Relaxed surfaces of Nb6Zn7 (R-3m)

Miller indices refer to the conventional cell with roughly a = 5.1 Å, c = 27.5 Å. A slab's termination, or an adsorbate's site, needn't be the most stable one. Unless it was free, the lattice is the bulk crystal's, which may come from another functional.

A (0001) slab (6 Nb and 7 Zn atoms), relaxed in RPBE with the first 7 atoms held:
13
Lattice="5.1204 0 0 -2.5602 4.4344 0 0 0 22.3914" pbc="T T F"
Zn 1.273 0.735 6.197
Zn 3.847 0.735 6.197
Zn 2.56 2.964 6.197
Nb 0 2.956 7.458
Nb 2.56 1.478 8.607
Nb 0 0 8.708
Nb 0 2.956 9.886
Zn 1.285 0.742 11.178
Zn 3.835 0.742 11.178
Zn 2.56 2.95 11.178
Nb 0 2.956 12.672
Zn 0 0 13.549
Nb 2.56 1.478 13.54

A (0001) slab (6 Nb and 7 Zn atoms), relaxed in RPBE with the first 7 atoms held:
13
Lattice="5.1204 0 0 -2.5602 4.4344 0 0 0 22.3914" pbc="T T F"
Nb 2.56 1.478 6.347
Zn 0 0 6.354
Nb 0 2.956 7.222
Zn 1.3 0.751 8.716
Zn 3.82 0.751 8.716
Zn 2.56 2.933 8.716
Nb 0 2.956 10.005
Nb 0 0 11.166
Nb 2.56 1.478 11.397
Nb 0 2.956 12.451
Zn 1.265 0.73 13.743
Zn 3.855 0.73 13.743
Zn 2.56 2.974 13.743

A (0001) slab with H added as an adsorbate (1 H, 6 Nb and 7 Zn atoms), relaxed in RPBE with the first 7 atoms held:
14
Lattice="5.1204 0 0 -2.5602 4.4344 0 0 0 22.3914" pbc="T T F"
Zn 1.273 0.735 6.197
Zn 3.847 0.735 6.197
Zn 2.56 2.964 6.197
Nb 0 2.956 7.458
Nb 2.56 1.478 8.607
Nb 0 0 8.708
Nb 0 2.956 9.886
Zn 1.287 0.744 11.154
Zn 3.832 0.745 11.2
Zn 2.557 2.949 11.155
Nb 0.038 2.934 12.75
Nb 2.507 1.512 13.539
Zn -2.508 4.407 13.479
H 1.01 2.418 14.323

A (0001) slab with H added as an adsorbate (1 H, 6 Nb and 7 Zn atoms), relaxed in RPBE with the first 7 atoms held:
14
Lattice="5.1204 0 0 -2.5602 4.4344 0 0 0 22.3914" pbc="T T F"
Zn 1.273 0.735 6.197
Zn 3.847 0.735 6.197
Zn 2.56 2.964 6.197
Nb 0 2.956 7.458
Nb 2.56 1.478 8.607
Nb 0 0 8.708
Nb 0 2.956 9.886
Zn 1.286 0.744 11.195
Zn 3.835 0.744 11.195
Zn 2.56 2.947 11.161
Nb 0 2.938 12.702
Zn 2.56 4.321 13.517
Nb 2.56 1.489 13.567
H 0 1.651 14.198

A (0001) slab with CO added as an adsorbate (1 C, 6 Nb, 1 O and 7 Zn atoms), relaxed in RPBE with the first 7 atoms held:
15
Lattice="5.1204 0 0 -2.5602 4.4344 0 0 0 22.3914" pbc="T T F"
Zn 1.273 0.735 6.197
Zn 3.847 0.735 6.197
Zn 2.56 2.964 6.197
Nb 0 2.956 7.458
Nb 2.56 1.478 8.607
Nb 0 0 8.708
Nb 0 2.956 9.886
Zn 1.306 0.748 11.181
Zn 3.816 0.747 11.181
Zn 2.561 2.947 11.185
Nb 0.002 2.952 12.844
Zn 0.002 0.009 13.379
Nb 2.562 1.468 13.705
C -0.003 3.865 14.656
O 2.556 0.325 15.543

A (0001) slab with CO added as an adsorbate (1 C, 6 Nb, 1 O and 7 Zn atoms), relaxed in RPBE with the first 7 atoms held:
15
Lattice="5.1204 0 0 -2.5602 4.4344 0 0 0 22.3914" pbc="T T F"
Zn 1.273 0.735 6.197
Zn 3.847 0.735 6.197
Zn 2.56 2.964 6.197
Nb 0 2.956 7.458
Nb 2.56 1.478 8.607
Nb 0 0 8.708
Nb 0 2.956 9.886
Zn 2.563 2.939 11.132
Zn 1.288 0.74 11.208
Zn 3.813 0.761 11.168
Nb 0.028 2.903 12.764
Zn 4.936 0.028 13.368
Nb 2.612 1.593 13.693
C -1.373 3.07 14.484
O -0.503 4.025 14.735

A (0001) slab with CO added as an adsorbate (1 C, 6 Nb, 1 O and 7 Zn atoms), relaxed in RPBE with the first 7 atoms held:
15
Lattice="5.1204 0 0 -2.5602 4.4344 0 0 0 22.3914" pbc="T T F"
Zn 1.273 0.735 6.197
Zn 3.847 0.735 6.197
Zn 2.56 2.964 6.197
Nb 0 2.956 7.458
Nb 2.56 1.478 8.607
Nb 0 0 8.708
Nb 0 2.956 9.886
Zn 1.294 0.755 11.196
Zn 3.826 0.755 11.196
Zn 2.56 2.94 11.16
Nb 0 2.932 12.818
Zn 2.56 4.342 13.414
Nb 2.56 1.522 13.633
C 0 2.1 14.717
O 0 1.752 15.865

A (0001) slab with H added as an adsorbate (1 H, 18 Nb and 21 Zn atoms), relaxed in r2SCAN with the first 21 atoms held:
40
Lattice="0 8.7448 0 -7.5732 4.3724 0 0 0 22.2938" pbc="T T F"
Zn -1.27 0.733 6.213
Zn -2.524 2.906 6.213
Zn -6.304 5.105 6.213
Zn -3.794 5.105 6.213
Zn -1.255 5.105 6.213
Zn -5.049 7.279 6.213
Zn 0 7.279 6.213
Zn -6.318 9.478 6.213
Zn -3.779 9.478 6.213
Nb -5.049 2.915 7.438
Nb 0 2.915 7.438
Nb -2.524 7.287 7.438
Nb 0 0 8.582
Nb -2.524 4.372 8.582
Nb -5.049 8.745 8.582
Nb -2.524 1.457 8.682
Nb -5.049 5.83 8.682
Nb 0 5.83 8.682
Nb -5.049 2.915 9.848
Nb 0 2.915 9.848
Nb -2.524 7.287 9.848
Zn -1.25 0.724 11.115
Zn -2.529 2.923 11.135
Zn -6.315 5.091 11.133
Zn -3.782 5.094 11.134
Zn -1.269 5.097 11.126
Zn -5.047 7.301 11.115
Zn -6.306 9.474 11.115
Zn -3.798 9.475 11.136
Zn -7.571 11.663 11.115
Nb -7.549 7.304 12.588
Nb -2.499 7.297 12.586
Nb -5.055 11.657 12.654
Zn -5.059 5.876 13.369
Zn -7.553 10.216 13.397
Zn -2.489 10.171 13.369
Nb -2.494 4.393 13.478
Nb -5.095 8.735 13.476
Nb -0.026 8.712 13.474
H -4.035 3.495 14.164

A (0001) slab with H added as an adsorbate (1 H, 18 Nb and 21 Zn atoms), relaxed in r2SCAN with the first 21 atoms held:
40
Lattice="0 8.7448 0 -7.5732 4.3724 0 0 0 22.2938" pbc="T T F"
Nb 0 0 6.316
Nb -2.524 4.372 6.316
Nb -5.049 8.745 6.316
Zn -2.524 1.457 6.411
Zn -5.049 5.83 6.411
Zn 0 5.83 6.411
Nb -5.049 2.915 7.207
Nb 0 2.915 7.207
Nb -2.524 7.287 7.207
Zn -1.243 0.718 8.669
Zn -2.524 2.937 8.669
Zn -6.33 5.09 8.669
Zn -3.767 5.09 8.669
Zn -1.282 5.09 8.669
Zn -5.049 7.31 8.669
Zn 0 7.31 8.669
Zn -6.292 9.462 8.669
Zn -3.806 9.462 8.669
Nb -5.049 2.915 9.946
Nb 0 2.915 9.946
Nb -2.524 7.287 9.946
Nb -2.525 1.458 11.095
Nb -5.044 5.831 11.101
Nb -7.572 10.198 11.101
Nb -7.56 4.365 11.276
Nb -2.541 4.366 11.277
Nb -5.052 8.762 11.277
Nb -5.046 2.913 12.429
Nb -0.04 2.912 12.373
Nb -2.542 7.324 12.373
Zn -1.273 0.735 13.606
Zn -2.503 2.912 13.609
Zn -6.31 5.121 13.615
Zn -1.28 5.141 13.608
Zn -3.798 5.166 13.587
Zn -5.092 7.283 13.608
Zn -0.017 7.277 13.615
Zn -6.373 9.451 13.587
Zn -3.774 9.457 13.609
H -4.137 2.388 14.186

A (0001) slab with OH added as an adsorbate (1 H, 18 Nb, 1 O and 21 Zn atoms), relaxed in r2SCAN with the first 21 atoms held:
41
Lattice="0 8.7448 0 -7.5732 4.3724 0 0 0 22.2938" pbc="T T F"
Zn -1.27 0.733 6.213
Zn -2.524 2.906 6.213
Zn -6.304 5.105 6.213
Zn -3.794 5.105 6.213
Zn -1.255 5.105 6.213
Zn -5.049 7.279 6.213
Zn 0 7.279 6.213
Zn -6.318 9.478 6.213
Zn -3.779 9.478 6.213
Nb -5.049 2.915 7.438
Nb 0 2.915 7.438
Nb -2.524 7.287 7.438
Nb 0 0 8.582
Nb -2.524 4.372 8.582
Nb -5.049 8.745 8.582
Nb -2.524 1.457 8.682
Nb -5.049 5.83 8.682
Nb 0 5.83 8.682
Nb -5.049 2.915 9.848
Nb 0 2.915 9.848
Nb -2.524 7.287 9.848
Zn -1.252 0.722 11.134
Zn -2.52 2.923 11.114
Zn -6.321 5.095 11.134
Zn -3.781 5.095 11.115
Zn -1.271 5.1 11.117
Zn -5.053 7.295 11.114
Zn 0 7.299 11.137
Zn -6.302 9.473 11.117
Zn -3.792 9.468 11.115
Nb -5.017 2.903 12.578
Nb 0 2.936 12.584
Nb -2.556 7.276 12.578
Zn -2.527 1.465 13.356
Zn -5.046 5.837 13.356
Zn 0 5.821 13.353
Nb -2.53 4.373 13.467
Nb -5.043 8.745 13.467
Nb 0 0.027 13.638
O 0 0.019 15.533
H 0 0.666 16.239

A (0001) slab with OH added as an adsorbate (1 H, 18 Nb, 1 O and 21 Zn atoms), relaxed in r2SCAN with the first 21 atoms held:
41
Lattice="0 8.7448 0 -7.5732 4.3724 0 0 0 22.2938" pbc="T T F"
Zn -1.27 0.733 6.213
Zn -2.524 2.906 6.213
Zn -6.304 5.105 6.213
Zn -3.794 5.105 6.213
Zn -1.255 5.105 6.213
Zn -5.049 7.279 6.213
Zn 0 7.279 6.213
Zn -6.318 9.478 6.213
Zn -3.779 9.478 6.213
Nb -5.049 2.915 7.438
Nb 0 2.915 7.438
Nb -2.524 7.287 7.438
Nb 0 0 8.582
Nb -2.524 4.372 8.582
Nb -5.049 8.745 8.582
Nb -2.524 1.457 8.682
Nb -5.049 5.83 8.682
Nb 0 5.83 8.682
Nb -5.049 2.915 9.848
Nb 0 2.915 9.848
Nb -2.524 7.287 9.848
Zn -1.261 0.73 11.091
Zn -2.531 2.911 11.103
Zn -3.785 5.088 11.129
Zn -1.282 5.088 11.088
Zn -5.048 7.31 11.095
Zn -6.296 9.477 11.139
Zn -3.785 9.481 11.103
Zn -6.313 5.09 11.163
Zn -7.562 11.667 11.169
Nb -0.033 2.894 12.594
Nb -2.53 7.325 12.584
Nb -4.994 2.887 12.763
Zn -0.108 5.676 13.347
Zn -4.967 5.993 13.346
Zn -2.526 1.467 13.393
Nb -0.1 0.062 13.484
Nb -2.517 4.281 13.452
Nb -4.938 8.781 13.461
O -6.165 12.22 14.541
H -5.597 3.958 15.156

A (0001) slab with N added as an adsorbate (1 N, 18 Nb and 21 Zn atoms), relaxed in r2SCAN with the first 21 atoms held:
40
Lattice="0 8.7448 0 -7.5732 4.3724 0 0 0 22.2938" pbc="T T F"
Zn -1.27 0.733 6.213
Zn -2.524 2.906 6.213
Zn -6.304 5.105 6.213
Zn -3.794 5.105 6.213
Zn -1.255 5.105 6.213
Zn -5.049 7.279 6.213
Zn 0 7.279 6.213
Zn -6.318 9.478 6.213
Zn -3.779 9.478 6.213
Nb -5.049 2.915 7.438
Nb 0 2.915 7.438
Nb -2.524 7.287 7.438
Nb 0 0 8.582
Nb -2.524 4.372 8.582
Nb -5.049 8.745 8.582
Nb -2.524 1.457 8.682
Nb -5.049 5.83 8.682
Nb 0 5.83 8.682
Nb -5.049 2.915 9.848
Nb 0 2.915 9.848
Nb -2.524 7.287 9.848
Zn -2.548 2.907 11.104
Zn -6.301 5.09 11.07
Zn -3.77 5.092 11.116
Zn -1.267 5.126 11.104
Zn -5.034 7.284 11.07
Zn -3.823 9.449 11.196
Zn -6.295 9.467 11.17
Zn -1.249 9.463 11.17
Zn -7.57 11.703 11.196
Nb -0.105 2.976 12.527
Nb -5.027 2.979 12.609
Nb -2.569 7.237 12.609
Zn -2.54 10.127 13.385
Zn -7.516 10.253 13.385
Nb -2.417 4.31 13.49
Zn -4.653 5.601 13.523
Nb -7.278 4.76 13.596
Nb -5.237 8.295 13.596
N -6.339 6.575 13.961

A (0001) slab with N added as an adsorbate (1 N, 18 Nb and 21 Zn atoms), relaxed in r2SCAN with the first 21 atoms held:
40
Lattice="0 8.7448 0 -7.5732 4.3724 0 0 0 22.2938" pbc="T T F"
Zn -1.27 0.733 6.213
Zn -2.524 2.906 6.213
Zn -6.304 5.105 6.213
Zn -3.794 5.105 6.213
Zn -1.255 5.105 6.213
Zn -5.049 7.279 6.213
Zn 0 7.279 6.213
Zn -6.318 9.478 6.213
Zn -3.779 9.478 6.213
Nb -5.049 2.915 7.438
Nb 0 2.915 7.438
Nb -2.524 7.287 7.438
Nb 0 0 8.582
Nb -2.524 4.372 8.582
Nb -5.049 8.745 8.582
Nb -2.524 1.457 8.682
Nb -5.049 5.83 8.682
Nb 0 5.83 8.682
Nb -5.049 2.915 9.848
Nb 0 2.915 9.848
Nb -2.524 7.287 9.848
Zn -2.51 2.931 11.138
Zn -6.319 5.085 11.096
Zn -3.797 5.097 11.127
Zn -1.28 5.115 11.108
Zn -5.062 7.301 11.15
Zn -0.005 7.29 11.119
Zn -6.308 9.479 11.108
Zn -3.795 9.469 11.101
Zn -1.239 0.726 11.186
Nb -2.58 7.252 12.593
Nb -5.03 11.612 12.582
Nb -7.556 7.348 12.711
Zn -0.004 5.827 13.375
Zn -2.615 10.175 13.377
Nb -7.498 4.334 13.546
Nb -2.491 4.449 13.474
Zn -4.948 5.807 13.482
Nb -5.062 8.861 13.483
N -6.946 6.072 14.07

A (0001) slab (18 Nb and 21 Zn atoms), relaxed in r2SCAN with the first 21 atoms held:
39
Lattice="0 8.7448 0 -7.5732 4.3724 0 0 0 22.2938" pbc="T T F"
Zn -1.27 0.733 6.213
Zn -2.524 2.906 6.213
Zn -6.304 5.105 6.213
Zn -3.794 5.105 6.213
Zn -1.255 5.105 6.213
Zn -5.049 7.279 6.213
Zn 0 7.279 6.213
Zn -6.318 9.478 6.213
Zn -3.779 9.478 6.213
Nb -5.049 2.915 7.438
Nb 0 2.915 7.438
Nb -2.524 7.287 7.438
Nb 0 0 8.582
Nb -2.524 4.372 8.582
Nb -5.049 8.745 8.582
Nb -2.524 1.457 8.682
Nb -5.049 5.83 8.682
Nb 0 5.83 8.682
Nb -5.049 2.915 9.848
Nb 0 2.915 9.848
Nb -2.524 7.287 9.848
Zn -1.255 0.725 11.127
Zn -2.525 2.923 11.128
Zn -6.318 5.097 11.127
Zn -3.78 5.097 11.127
Zn -1.269 5.098 11.128
Zn -5.049 7.295 11.127
Zn 0 7.295 11.127
Zn -6.305 9.469 11.127
Zn -3.793 9.469 11.127
Nb -5.049 2.915 12.585
Nb 0 2.915 12.584
Nb -2.525 7.287 12.585
Zn -2.524 1.456 13.395
Zn -5.047 5.829 13.395
Zn -7.572 10.202 13.395
Nb -7.572 4.373 13.477
Nb -2.524 4.372 13.479
Nb -5.049 8.744 13.477

A (0001) slab with OH added as an adsorbate (1 H, 6 Nb, 1 O and 7 Zn atoms), relaxed in RPBE with the first 7 atoms held:
15
Lattice="5.1204 0 0 -2.5602 4.4344 0 0 0 22.3914" pbc="T T F"
Zn 1.273 0.735 6.197
Zn 3.847 0.735 6.197
Zn 2.56 2.964 6.197
Nb 0 2.956 7.458
Nb 2.56 1.478 8.607
Nb 0 0 8.708
Nb 0 2.956 9.886
Zn 1.29 0.746 11.155
Zn 3.828 0.746 11.157
Zn 2.559 2.943 11.16
Nb 0.005 2.958 12.641
Zn -0.004 0.01 13.395
Nb 2.53 1.502 13.682
O 2.526 1.556 15.6
H 2.028 2.038 16.275

A (0001) slab with OH added as an adsorbate (1 H, 6 Nb, 1 O and 7 Zn atoms), relaxed in RPBE with the first 7 atoms held:
15
Lattice="5.1204 0 0 -2.5602 4.4344 0 0 0 22.3914" pbc="T T F"
Zn 1.273 0.735 6.197
Zn 3.847 0.735 6.197
Zn 2.56 2.964 6.197
Nb 0 2.956 7.458
Nb 2.56 1.478 8.607
Nb 0 0 8.708
Nb 0 2.956 9.886
Zn 3.834 0.743 11.15
Zn 2.56 2.943 11.145
Zn 1.296 0.746 11.152
Nb -0.014 2.939 12.822
Zn 0.016 0.005 13.361
Nb 2.512 1.533 13.553
O 1.075 2.293 14.832
H 1.291 3.117 15.305

A (0001) slab with C added as an adsorbate (1 C, 6 Nb and 7 Zn atoms), relaxed in RPBE with the first 7 atoms held:
14
Lattice="5.1204 0 0 -2.5602 4.4344 0 0 0 22.3914" pbc="T T F"
Zn 1.273 0.735 6.197
Zn 3.847 0.735 6.197
Zn 2.56 2.964 6.197
Nb 0 2.956 7.458
Nb 2.56 1.478 8.607
Nb 0 0 8.708
Nb 0 2.956 9.886
Zn 2.547 2.938 11.137
Zn 3.825 0.743 11.178
Zn 1.282 0.755 11.211
Nb -0.026 2.95 12.757
Zn 0.135 0.057 13.518
Nb 2.573 1.557 13.677
C 1.371 3.035 14.203

A (0001) slab with C added as an adsorbate (1 C, 6 Nb and 7 Zn atoms), relaxed in RPBE with the first 7 atoms held:
14
Lattice="5.1204 0 0 -2.5602 4.4344 0 0 0 22.3914" pbc="T T F"
Zn 1.273 0.735 6.197
Zn 3.847 0.735 6.197
Zn 2.56 2.964 6.197
Nb 0 2.956 7.458
Nb 2.56 1.478 8.607
Nb 0 0 8.708
Nb 0 2.956 9.886
Zn 1.283 0.741 11.196
Zn 3.835 0.767 11.184
Zn 2.582 2.937 11.184
Nb 0.056 2.989 12.775
Zn 2.48 4.388 13.493
Nb 2.558 1.477 13.702
C -0.982 2.389 14.375

A (0001) slab with N added as an adsorbate (1 N, 6 Nb and 7 Zn atoms), relaxed in RPBE with the first 7 atoms held:
14
Lattice="5.1204 0 0 -2.5602 4.4344 0 0 0 22.3914" pbc="T T F"
Zn 1.273 0.735 6.197
Zn 3.847 0.735 6.197
Zn 2.56 2.964 6.197
Nb 0 2.956 7.458
Nb 2.56 1.478 8.607
Nb 0 0 8.708
Nb 0 2.956 9.886
Zn 2.548 2.948 11.127
Zn 1.282 0.749 11.201
Zn 3.826 0.749 11.186
Nb -0.035 2.95 12.776
Zn 0.134 0.1 13.523
Nb 2.5 1.646 13.639
N 1.369 3.083 14.196

A (0001) slab with N added as an adsorbate (1 N, 6 Nb and 7 Zn atoms), relaxed in RPBE with the first 7 atoms held:
14
Lattice="5.1204 0 0 -2.5602 4.4344 0 0 0 22.3914" pbc="T T F"
Zn 1.273 0.735 6.197
Zn 3.847 0.735 6.197
Zn 2.56 2.964 6.197
Nb 0 2.956 7.458
Nb 2.56 1.478 8.607
Nb 0 0 8.708
Nb 0 2.956 9.886
Zn 1.279 0.738 11.178
Zn 3.834 0.765 11.162
Zn 2.579 2.938 11.162
Nb 0.061 2.991 12.833
Zn 2.482 4.389 13.455
Nb 2.61 1.507 13.629
N -1.01 2.373 14.348

A (0001) slab with Cl added as an adsorbate (1 Cl, 18 Nb and 21 Zn atoms), relaxed in r2SCAN with the first 21 atoms held:
40
Lattice="0 8.7448 0 -7.5732 4.3724 0 0 0 22.2938" pbc="T T F"
Zn -1.27 0.733 6.213
Zn -2.524 2.906 6.213
Zn -6.304 5.105 6.213
Zn -3.794 5.105 6.213
Zn -1.255 5.105 6.213
Zn -5.049 7.279 6.213
Zn 0 7.279 6.213
Zn -6.318 9.478 6.213
Zn -3.779 9.478 6.213
Nb -5.049 2.915 7.438
Nb 0 2.915 7.438
Nb -2.524 7.287 7.438
Nb 0 0 8.582
Nb -2.524 4.372 8.582
Nb -5.049 8.745 8.582
Nb -2.524 1.457 8.682
Nb -5.049 5.83 8.682
Nb 0 5.83 8.682
Nb -5.049 2.915 9.848
Nb 0 2.915 9.848
Nb -2.524 7.287 9.848
Zn -1.251 0.723 11.135
Zn -2.523 2.924 11.116
Zn -6.322 5.095 11.134
Zn -3.78 5.095 11.117
Zn -1.271 5.098 11.116
Zn -5.051 7.296 11.117
Zn 0 7.3 11.135
Zn -6.303 9.47 11.116
Zn -3.794 9.468 11.116
Nb -0.001 2.935 12.581
Nb -2.542 7.277 12.579
Nb -5.032 11.649 12.581
Zn -2.533 1.462 13.353
Zn -5.041 5.834 13.353
Zn 0 5.82 13.353
Nb -2.524 4.371 13.476
Nb -5.049 8.746 13.476
Nb -0.002 8.744 13.607
Cl -0.005 8.742 15.913

A (0001) slab with Cl added as an adsorbate (1 Cl, 18 Nb and 21 Zn atoms), relaxed in r2SCAN with the first 21 atoms held:
40
Lattice="0 8.7448 0 -7.5732 4.3724 0 0 0 22.2938" pbc="T T F"
Zn -1.27 0.733 6.213
Zn -2.524 2.906 6.213
Zn -6.304 5.105 6.213
Zn -3.794 5.105 6.213
Zn -1.255 5.105 6.213
Zn -5.049 7.279 6.213
Zn 0 7.279 6.213
Zn -6.318 9.478 6.213
Zn -3.779 9.478 6.213
Nb -5.049 2.915 7.438
Nb 0 2.915 7.438
Nb -2.524 7.287 7.438
Nb 0 0 8.582
Nb -2.524 4.372 8.582
Nb -5.049 8.745 8.582
Nb -2.524 1.457 8.682
Nb -5.049 5.83 8.682
Nb 0 5.83 8.682
Nb -5.049 2.915 9.848
Nb 0 2.915 9.848
Nb -2.524 7.287 9.848
Zn -1.253 0.735 11.136
Zn -6.314 5.109 11.102
Zn -3.78 5.097 11.106
Zn -5.057 7.286 11.102
Zn -0.003 7.313 11.096
Zn -6.312 9.462 11.136
Zn -3.81 9.463 11.096
Zn -2.515 2.925 11.162
Zn -1.266 5.088 11.162
Nb -5.07 2.957 12.59
Nb -2.572 7.285 12.59
Nb -7.514 7.253 12.68
Zn -2.64 10.098 13.333
Zn -7.54 10.354 13.333
Zn -5.036 5.823 13.372
Nb -7.496 4.409 13.47
Nb -2.604 4.418 13.506
Nb -5.042 8.66 13.47
Cl -0.944 3.46 15.062
